Relaxed point defects in NiMoPt (Pmmn)

Each is one defect in a periodic cell, named by the atoms that it adds and removes. Nearby atoms may have rearranged, and its site needn't be the most stable one. Unless it was free, the lattice is the bulk crystal's, which may come from another functional.

One Ni vacancy (Mo16Ni15Pt16), relaxed in r2SCAN:
47
Lattice="5.4108 7.6399 0 5.4108 -7.6399 0 -5.4108 0 -7.9619" pbc="T T T"
Ni 0 -3.826 -7.4
Ni 2.705 -3.82 -7.403
Ni -2.695 0 -7.41
Ni 0 0 -7.385
Ni 2.695 0 -7.41
Ni 0 3.826 -7.4
Ni 2.705 3.82 -7.403
Mo 1.33 -5.738 -6.123
Mo -1.323 -1.911 -6.105
Mo 1.323 -1.911 -6.105
Mo 4.081 -1.902 -6.123
Mo -1.323 1.911 -6.105
Mo 1.323 1.911 -6.105
Mo 4.081 1.902 -6.123
Mo 1.33 5.738 -6.123
Pt 0 -3.828 -4.772
Pt 2.705 -3.82 -4.79
Pt -2.713 0 -4.79
Pt 2.713 0 -4.79
Pt 5.411 0 -4.817
Pt 0 3.828 -4.772
Pt 2.705 3.82 -4.79
Pt 0 0 -4.733
Pt 4.059 -5.736 -3.181
Pt 1.352 -1.904 -3.181
Pt 4.057 -1.907 -3.191
Pt 6.765 -1.907 -3.191
Pt 1.352 1.904 -3.181
Pt 4.057 1.907 -3.191
Pt 6.765 1.907 -3.191
Pt 4.059 5.736 -3.181
Mo 2.705 -3.82 -1.855
Mo 5.411 -3.824 -1.857
Mo 2.692 0 -1.851
Mo 8.13 0 -1.851
Mo 2.705 3.82 -1.855
Mo 5.411 3.824 -1.857
Mo 5.411 0 -1.845
Mo 0 0 -1.735
Ni 4.063 -5.738 -0.553
Ni 1.348 -1.902 -0.553
Ni 4.062 -1.913 -0.564
Ni 6.76 -1.913 -0.564
Ni 1.348 1.902 -0.553
Ni 4.062 1.913 -0.564
Ni 6.76 1.913 -0.564
Ni 4.063 5.738 -0.553
